Relaxed structures: amorphous Si28Ge23S25Se24

A learned potential made each cell by melting and quenching, and DFT then relaxed it at 0 K.

A cell of the glass, with its volume free (23 Ge, 25 S, 24 Se and 28 Si atoms), relaxed in r2SCAN+rVV10:
100
Lattice="13.6528 0 0 0 13.6528 0 0 0 13.6528" pbc="T T T"
Se 0.402 5.959 0.057
Ge 5.686 1.434 0.177
Se 7.679 8.127 0.32
Si 4.827 3.743 0.353
Si 2.624 5.642 0.469
S 6.533 4.998 0.715
Ge 8.109 1.634 0.796
Se 3.55 7.814 0.882
Se 12.897 10.311 1.339
Ge 4.641 11.601 1.347
S 9.735 5.159 1.476
Si 7.998 3.868 1.784
Ge 2.261 11.916 1.801
Se 12.491 0.438 1.858
Si 0.734 1.845 2.018
Ge 4.816 0.298 2.143
Se 3.263 4.133 2.066
Si 7.908 9.146 2.305
Si 5.837 10.063 2.722
S 9.49 10.523 2.671
Ge 2.461 0.439 2.862
S 11.598 7.68 2.917
Se 8.499 0.32 2.992
Si 4.365 8.324 3.083
Si 0.63 10.856 3.163
Ge 0.166 3.813 3.349
Si 10.124 6.189 3.301
Ge 11.453 3.267 3.637
S 5.352 6.579 3.772
S 7.586 3.636 3.866
S 8.482 7.656 3.916
Si 10.279 9.02 3.945
Si 6.284 13.538 3.974
Si 9.264 2.271 4.164
S 0.993 9.06 4.317
S 13.576 12.297 4.561
Si 5.91 11.272 4.668
Si 3.056 9.238 4.79
S 10.626 5.055 4.968
S 3.74 11.281 5.127
Ge 1.634 0.176 5.214
Ge 13.427 2.097 5.357
Se 5.397 1.172 5.629
Se 11.013 9.84 5.842
S 4.217 4.488 5.926
Si 4.962 6.507 5.892
S 7.175 10.399 6.083
Se 9.409 1.714 6.304
Ge 11.631 0.494 6.414
Se 3.378 7.959 6.656
Ge 9.237 11.473 6.822
Se 0.266 3.914 6.91
Se 6.954 7.088 6.963
S 7.102 3.641 7.707
Si 5.424 0.415 7.806
Si 4.993 3.796 7.786
Se 0.226 7.962 8.079
Se 1.362 13.116 8.229
S 10.266 7.74 8.441
S 4.771 12.114 8.375
S 7.436 0.492 8.458
Se 3.966 1.964 8.62
Si 6.807 5.537 8.608
Se 11.926 11.074 8.753
Se 11.809 1.437 8.892
Si 13.252 3.358 8.987
Si 12.063 8.773 9.091
S 4.763 5.341 9.23
Se 8.051 11.028 9.318
Si 3.035 12.413 9.558
Ge 0.87 6.241 9.753
S 12.468 5.055 9.939
Ge 0.154 0.479 10.005
S 2.498 10.404 10.024
S 8.171 5.589 10.23
S 1.048 2.507 10.319
Si 9.255 7.415 10.264
Se 5.4 8.294 10.4
Si 7.319 0.431 10.585
Ge 7.658 9.151 10.663
Ge 11.415 11.325 11.094
Ge 9.201 12.547 11.128
S 3.294 0.014 11.301
Se 8.077 2.462 11.276
Si 4.04 9.797 11.423
Ge 12.141 8.797 11.497
Si 0.542 7.492 11.931
Si 5.392 13.541 11.902
Ge 13.132 12.851 12.044
Se 10.547 7.149 12.117
Ge 9.725 1.184 12.548
S 3.742 4.83 12.481
Se 11.463 2.83 12.65
Ge 2.13 9.18 12.716
Ge 5.38 11.288 12.714
Si 7.45 10.1 12.813
Si 12.853 1.199 13.393
Se 8.963 11.663 13.405
Ge 0.907 11.278 13.522
S 1.108 2.122 13.558

A cell of the glass, with its volume free (23 Ge, 25 S, 24 Se and 28 Si atoms), relaxed in r2SCAN+rVV10:
100
Lattice="13.7231 0 0 0 13.7231 0 0 0 13.7231" pbc="T T T"
Ge 2.73 3.835 0.144
Se 12.791 2.922 0.359
S 2.817 12.462 0.425
Si 8.602 3.508 0.578
S 10.2 4.942 0.64
Se 9.466 1.316 0.81
S 6.234 10.572 0.783
Si 1.205 0.069 0.991
Si 3.504 7.359 1.096
Si 0.658 4.069 1.428
Si 2.382 10.599 1.354
Si 0.145 6.313 1.527
Se 3.988 2.338 1.605
Si 7.547 12.011 1.604
Si 13.176 12.299 1.559
S 0.266 10.326 1.714
S 5.397 7.55 2.083
S 6.399 13.687 2.317
Se 7.291 3.488 2.457
Si 7.988 1.332 2.626
Si 2.096 1.553 2.597
Si 10.439 5.635 2.648
Si 5.503 9.622 2.575
Se 1.972 7.038 2.752
Se 12.164 7.147 2.772
S 8.67 6.661 3.23
Se 3.528 10.51 3.337
S 0.991 3.215 3.365
Se 10.608 10.228 3.492
Si 8.506 11.191 3.543
S 12.612 13.231 3.542
S 2.523 0.274 4.282
S 9.095 1.174 4.429
Se 10.724 4.227 4.421
Se 6.893 9.842 4.396
Si 11.24 11.961 4.854
Si 0.558 0.037 5.044
Si 9.148 5.735 5.103
Si 9.028 12.848 5.106
Ge 0.793 9.554 5.214
Se 4.52 7.933 5.536
S 13.203 1.568 5.876
S 7.654 4.809 6.325
Se 0.927 11.94 6.402
Ge 3.841 4.463 6.507
Se 9.734 7.466 6.451
S 6.245 0.837 6.577
Se 1.351 5.239 6.781
Ge 2.682 8.819 6.835
Si 12.427 11.265 6.786
S 12.791 9.206 6.875
Ge 7.912 13.18 7.292
Ge 5.865 7.713 7.448
Si 7.953 6.569 7.538
Se 10.693 2.686 7.691
Se 3.338 2.434 7.804
Ge 9.864 0.578 8.314
Ge 12.942 1.757 8.277
Ge 2.344 6.888 8.313
Si 5.377 1.623 8.369
Se 3.45 10.485 8.441
Ge 13.661 4.199 8.569
Se 4.62 5.973 8.628
Ge 11.534 12.408 8.701
Ge 5.673 9.765 8.854
Ge 11.779 5.906 9.029
Se 9.443 9.341 9.118
S 6.553 3.173 9.301
Ge 6.813 11.97 9.301
S 1.405 13.396 9.386
S 8.221 6.174 9.626
Se 13.271 7.746 10.046
Ge 5.052 13.616 10.003
Si 10.389 11.029 10.342
Si 13.356 12.621 10.26
Ge 9.152 0.889 10.587
Si 8.18 8.135 10.611
Se 1.163 4.432 10.662
Ge 1.838 6.88 10.764
Se 6.007 8.8 11.022
Si 7.224 2.191 11.077
Ge 8.563 12.302 11.158
Ge 2.812 13.624 11.193
S 11.346 5.247 11.254
S 0.098 10.824 11.378
Se 10.968 2.009 11.577
Ge 2.502 2.565 11.677
Ge 12.419 0.193 12.013
S 5.872 0.829 11.96
Si 12.194 7.014 12.002
Si 11.791 10.405 12.129
Se 7.589 4.079 12.367
S 8.844 8.234 12.612
Ge 0.571 1.462 12.889
S 0.296 7.042 13.266
Si 10.949 8.471 13.288
S 3.89 5.775 13.445
Si 11.498 12.276 13.549
Ge 9.084 12.578 13.555
S 3.071 9.143 13.665

A cell of the glass, with its volume free (23 Ge, 25 S, 24 Se and 28 Si atoms), relaxed in r2SCAN+rVV10:
100
Lattice="14.1642 0 0 0 14.1642 0 0 0 14.1642" pbc="T T T"
Se 6.27 12.025 0.089
Si 3.63 8.405 0.174
S 3.217 6.519 0.972
Si 13.618 0.933 1.074
S 2.979 2.142 1.207
Si 4.266 11.948 1.272
Si 1.729 0.422 1.378
S 9.236 10.347 1.88
Ge 9.941 12.477 1.905
S 12.197 4.746 2.103
Ge 3.996 9.729 2.149
Si 9.875 1.395 2.175
Se 7 6.941 2.311
Si 12.121 1.007 2.911
S 4.653 13.238 2.982
S 8.616 14.004 2.979
Se 12.774 8.277 3.066
Ge 6.146 9.041 3.147
Se 9.128 3.283 3.254
Si 2.592 13.731 3.352
Si 12.837 6.094 3.602
Si 8.26 9.992 3.721
Ge 11.642 12.943 3.655
Si 11.221 3.945 3.827
S 4.452 4.943 3.931
Ge 2.455 9.457 4.127
Se 13.42 11.313 4.079
S 0.723 5.901 4.173
Si 6.077 6.297 4.264
Ge 1.626 11.788 4.338
S 6.008 1.843 4.386
Si 0.505 8.03 4.355
Se 12.478 2.275 4.769
S 9.28 8.513 4.899
Se 2.419 1.108 5.083
Si 5.651 3.791 5.224
S 11.409 5.584 5.152
S 8.151 11.553 5.202
Se 5.435 8.197 5.293
S 7.299 5.068 5.544
Si 4.543 1.342 5.822
Ge 12.005 12.244 6.031
S 0.097 8.546 6.401
Si 9.112 10.042 6.369
Ge 2.144 9.448 6.723
Ge 1.796 11.879 6.77
Se 5.331 13.512 6.808
Se 4.539 3.168 7.139
S 10.982 10.615 7.206
Se 8.368 1.628 7.423
Ge 13.86 12.672 7.679
Se 7.965 9.075 8.122
Se 4.14 6.597 8.165
Si 6.999 0.076 8.327
Ge 3.486 12.671 8.369
S 8.181 12.515 8.632
Ge 14.016 0.748 8.653
Si 3.327 8.569 8.663
Ge 1.895 2.059 8.965
Se 6.876 4.762 9.186
Ge 4.653 10.604 9.245
Se 10.417 6.201 9.304
Si 7.717 2.658 9.389
Si 7.087 10.785 9.358
Se 13.57 11.177 9.543
Se 14.159 7.512 10.021
Se 12.147 0.922 10.08
Se 6.196 1.118 10.167
Ge 3.436 4.602 10.235
Ge 2.47 14.001 10.221
Si 8.787 5.058 10.383
S 9.301 3.002 10.745
Se 0.818 3.582 10.673
Si 2.06 8.2 10.68
Si 0.725 12.469 10.912
S 7.687 10.54 11.411
S 3.227 6.57 11.521
Si 10.604 6.748 11.524
S 4.137 10.913 11.463
Ge 13.651 0.147 11.789
S 11.351 8.702 11.89
Si 13.164 7.525 12.085
S 8.647 6.202 12.184
Ge 4.103 14.01 12.252
Si 0.727 2.113 12.476
Se 4.29 3.933 12.642
Se 12.218 5.511 12.55
Si 5.898 10.464 12.589
Si 1.891 9.206 12.83
Si 1.081 11.419 12.996
Ge 3.069 1.915 13.102
Ge 2.216 5.332 13.374
Se 5.761 8.354 13.4
S 0.294 7.972 13.695
Ge 10.063 13.259 13.658
Ge 12.542 13.468 13.798
Ge 2.616 12.954 13.986
Se 9.71 1.522 14.103
S 13.653 2.794 14.119
S 13.382 11.342 14.06

A cell of the glass, with its volume free (23 Ge, 25 S, 24 Se and 28 Si atoms), relaxed in r2SCAN+rVV10:
100
Lattice="13.901 0 0 0 13.901 0 0 0 13.901" pbc="T T T"
Si 2.255 1.768 0.032
Si 9.755 11.992 0.189
Se 0.993 6.806 0.577
Si 2.195 8.718 0.873
S 7.806 12.552 0.881
Se 12.588 0.35 1.145
Ge 9.564 2.827 1.141
Ge 9.274 5.3 1.154
S 4.278 8.474 1.227
Si 4.376 2.486 1.72
S 11.377 6.142 1.691
S 10.547 11.126 1.989
S 2.481 1.582 2.153
S 5.859 1.048 2.268
Si 11.398 1.888 2.419
Se 4.68 4.576 2.546
Ge 7.679 2.307 2.649
S 1.681 9.779 2.638
Si 8.526 11.441 2.551
Se 4.434 11.946 2.636
S 12.95 3.288 2.858
Se 7.591 9.425 2.891
Si 3.788 9.762 2.89
Si 11.81 5.02 3.447
Ge 8.448 6.203 3.423
Ge 6.788 4.348 3.684
Se 12.67 8.443 4.015
Se 1.566 5.765 4.065
S 10.971 0.959 4.343
Ge 8.755 1.054 4.481
Se 9.916 4.516 4.628
Se 8.259 12.55 4.577
Si 13.326 6.35 4.726
S 4.437 8.775 4.677
Ge 5.596 12.418 4.697
Ge 6.276 10.062 4.799
S 1.132 13.862 5.124
Si 13.428 9.659 5.78
S 1.559 10.32 5.825
Si 6.271 3.536 5.909
Se 12.358 11.659 5.89
Ge 2.016 4.617 6.12
Se 0.009 3.263 6.19
Si 0.648 12.204 6.303
Ge 3.9 2.97 6.363
Ge 2.705 0.743 6.634
S 5.933 6.77 6.599
Ge 7.666 1.706 6.682
Se 7.769 9.76 6.719
Ge 4.417 12.877 6.848
Si 13.546 6.634 7.106
S 1.685 6.282 7.64
S 13.005 8.632 7.591
Si 6.626 5.054 7.671
Si 6.471 8.385 7.844
Ge 5.844 0.678 7.997
Ge 13.82 2.243 8.331
S 12.194 5.503 8.422
S 1.133 12.326 8.406
Ge 9.099 2.438 8.598
Si 4.441 2.576 8.72
S 4.57 9.274 8.706
Se 8.799 4.896 8.757
Si 1.432 0.481 8.999
Ge 11.475 2.155 9.226
Se 11.055 13.679 9.543
Ge 5.586 4.459 9.719
S 7.251 7.722 9.71
S 7.254 11.546 9.703
Se 1.144 3.66 9.983
Se 10.612 8.349 10.031
Si 6.175 13.403 10.01
Si 12.123 6.661 10.207
Si 5.373 10.781 10.208
Ge 2.951 1.818 10.428
Si 5.222 7.899 10.4
S 4.215 12.509 10.443
Se 4.021 6.05 10.71
Se 0.332 7.286 10.752
Ge 8.338 2.11 11.022
S 12.759 11.032 10.99
Ge 7.696 4.507 11.089
Si 0.407 0.306 11.253
Si 12.276 13.094 11.407
Si 11.652 3.042 11.489
Si 13.9 2.561 11.736
Si 11.275 9.719 11.76
Se 6.652 0.64 11.884
Se 11.313 5.319 11.982
Se 5.216 9.44 12.042
Se 9.26 10.531 12.39
Ge 8.969 6.279 12.611
Ge 10.016 1.85 12.798
Si 0.118 8.146 12.856
Se 1.577 9.88 12.9
Se 1.719 13.602 13.084
S 12.007 8.597 13.42
Si 11.131 13.705 13.36
S 4.171 2.603 13.485
S 0.771 3.269 13.558

A cell of the glass, with its volume free (23 Ge, 25 S, 24 Se and 28 Si atoms), relaxed in r2SCAN+rVV10:
100
Lattice="13.7475 0 0 0 13.7475 0 0 0 13.7475" pbc="T T T"
Si 3.179 2.246 0.091
S 6.555 7.327 0.145
Ge 2.868 11.868 0.262
S 12.841 4.538 0.443
S 10.651 11.629 0.742
S 6.473 2.045 0.841
Ge 9.355 4.759 1.03
Si 11.481 6.076 0.999
Se 9.95 2.413 1.054
Si 12.615 12.234 1.209
Se 0.153 10.302 1.32
Ge 5.833 5.545 1.449
Si 13.482 1.155 1.675
Si 12.029 2.969 1.651
S 6.614 10.438 1.95
Si 2.035 1.564 2.04
Se 3.415 8.761 2.1
Si 4.503 10.808 2.291
Se 7.816 5.112 2.761
Se 12.386 7.15 2.811
S 2.57 13.393 2.849
S 12.701 13.382 3.009
Ge 4.672 7.05 3.134
S 1.516 4.985 3.219
S 9.376 9.584 3.573
Si 2.419 3.028 3.787
Se 11.889 3.553 3.887
Si 7.265 9.796 3.852
Si 13.212 5.37 3.98
S 4.323 3.699 4.327
Se 6.341 7.849 4.659
Ge 4.525 11.216 4.822
Ge 3.273 5.783 4.88
Se 1.653 8.588 4.976
Si 2.191 13.554 4.989
S 12.072 9.663 5.304
Se 1.234 1.857 5.373
S 10.059 6.627 5.443
Si 10.16 8.784 5.38
Se 6.83 11.327 5.451
S 0.731 12.175 5.795
S 4.085 13.276 5.844
Se 9.069 2.686 5.851
Si 13.334 5.92 6.24
Ge 13.495 8.291 6.416
Ge 3.297 9.716 6.428
Ge 1.8 5.278 6.902
Se 12.046 1.005 7.101
Ge 4.615 7.706 7.1
S 9.097 9.197 7.191
Si 9.342 7.088 7.396
Si 10.703 2.852 7.478
Si 1.743 11.264 7.537
S 5.977 2.895 7.721
Si 7.975 2.128 7.777
Si 11.877 4.89 7.758
S 7.601 5.968 7.826
Se 8.017 13.592 7.841
Ge 1.692 3.214 8.289
Ge 0.314 9.435 8.488
Ge 0.156 1.167 8.679
Ge 3.067 6.449 8.664
Se 5.877 8.923 8.805
Se 10.923 6.558 8.974
S 9.399 2.872 9.198
Ge 13.44 4.096 9.383
Ge 1.539 12.896 9.371
Si 6.923 7.085 9.539
Se 12.018 10.145 9.486
Ge 4.85 2.373 9.642
Se 5.136 12.216 9.737
Ge 3.283 4.299 9.917
Si 7.07 13.377 9.877
Ge 1.368 7.669 9.965
Ge 3.608 0.262 10.22
Se 12.796 2.155 10.574
S 5.883 5.681 10.784
Se 6.886 1.737 10.998
S 8.379 7.691 10.964
Se 13.724 5.772 11.11
Si 12.868 10.749 11.533
Se 10.362 0.11 11.572
S 9.263 10.65 11.577
Si 8.454 12.606 11.563
Ge 1.213 12.021 11.76
Si 2.008 4.827 11.905
Se 3.067 10.137 11.941
Si 7.342 6.321 12.241
Si 1.66 8.337 12.273
Si 10.919 11.779 12.358
Ge 3.815 0.196 12.714
S 8.554 4.633 12.669
S 1.411 3.023 12.837
Si 6.109 0.677 13.049
Se 11.361 7.752 13.175
Si 13.288 9.088 13.157
Se 2.774 6.531 13.266
S 7.311 12.703 13.361
Ge 5.164 3.689 13.539
S 13.311 0.013 13.603

A cell of the glass, with its volume free (23 Ge, 25 S, 24 Se and 28 Si atoms), relaxed in r2SCAN+rVV10:
100
Lattice="13.6866 0 0 0 13.6866 0 0 0 13.6866" pbc="T T T"
Se 6.682 7.934 0.328
Ge 2.259 3.795 0.401
Ge 3.793 5.751 0.373
Se 13.274 13.386 0.662
Si 8.352 4.698 0.836
Si 8.063 1.315 0.863
Si 6.2 5.742 1.074
S 0.372 9.689 1.094
Ge 2.663 1.488 1.166
Si 0.262 4.878 1.175
Si 4.984 1.775 1.586
S 12.438 3.411 1.658
S 9.663 6.164 1.727
Ge 3.143 11.929 1.974
S 8.687 2.97 2.076
Ge 3.874 7.585 2.066
Se 7.849 13.206 2.185
Ge 2.285 9.515 2.27
Se 10.549 10.109 2.634
Ge 1.213 13.6 2.582
Si 5.845 0.238 3.104
Si 5.377 3.285 3.335
Si 6.396 5.43 3.424
Ge 0.565 5.711 3.449
S 11.323 13.398 3.451
Si 12.637 3.905 3.734
Si 2.999 5.954 3.693
S 3.294 3.803 3.757
Ge 8.83 5.749 3.798
Se 4.765 12.101 3.834
Si 13.387 7.718 4.409
Si 11.241 8.815 4.384
Si 10.561 11.613 4.351
Se 1.326 9.257 4.617
S 5.971 1.73 4.704
Si 10.541 4.351 4.756
S 13.24 2.216 4.908
Si 11.395 1.154 5.035
Ge 4.918 6.437 5.085
Se 5.537 8.737 5.119
S 9.709 2.463 5.215
Se 9.359 7.714 5.199
S 8.595 11.854 5.226
Se 11.729 10.448 5.931
S 2.674 12.401 6.548
S 12.883 7.053 6.639
S 2.046 4.867 6.844
Ge 10.986 5.561 6.823
Si 9.206 12.928 6.936
Se 11.373 0.003 6.973
S 7.692 0.723 7.242
Si 5.069 9.035 7.291
Ge 5.574 5.557 7.368
Se 7.737 4.465 7.554
Si 0.265 5.431 7.758
Se 5.921 11.071 7.8
S 12.378 4.074 7.991
S 3.071 9.193 7.985
Si 3.665 11.267 8.028
Se 1.4 1.57 8.287
Ge 8.281 8.502 8.345
Si 1.696 13.04 8.347
Ge 3.627 4.312 8.482
Ge 9.245 6.127 8.528
S 5.981 7.517 8.554
Se 13.559 11.833 8.662
Ge 3.819 1.724 8.792
Se 9.236 12.031 9.06
Si 8.43 0.482 9.197
Se 11.148 9.085 9.505
Se 10.148 1.91 9.732
Se 0.712 6.466 9.809
S 3.173 12.33 9.786
Si 2.649 5.25 10.5
S 7.034 0.919 10.712
Ge 10.36 5.381 10.731
Ge 12.829 13.202 10.672
S 7.706 9.043 10.791
Se 6.91 5.341 11.178
Ge 12.301 10.82 11.168
S 3.43 1.916 11.272
Se 13.408 2.949 11.345
Si 9.851 9.111 11.304
Ge 12.798 5.229 11.414
Si 8.768 1.898 11.529
S 0.223 9.289 11.464
Si 1.955 3.408 11.773
Se 3.751 6.727 11.802
Si 7.64 7.275 12.098
Ge 8.755 4.162 12.203
S 9.866 7.142 12.279
Si 0.782 12.705 12.524
Se 3.482 9.933 12.752
Se 10.39 10.62 12.794
Ge 2.972 0.056 12.853
Si 1.265 10.421 12.953
S 9.634 0.853 13.162
Se 13.267 6.506 13.382
S 6.269 1.908 13.543
Ge 4.67 11.962 13.592
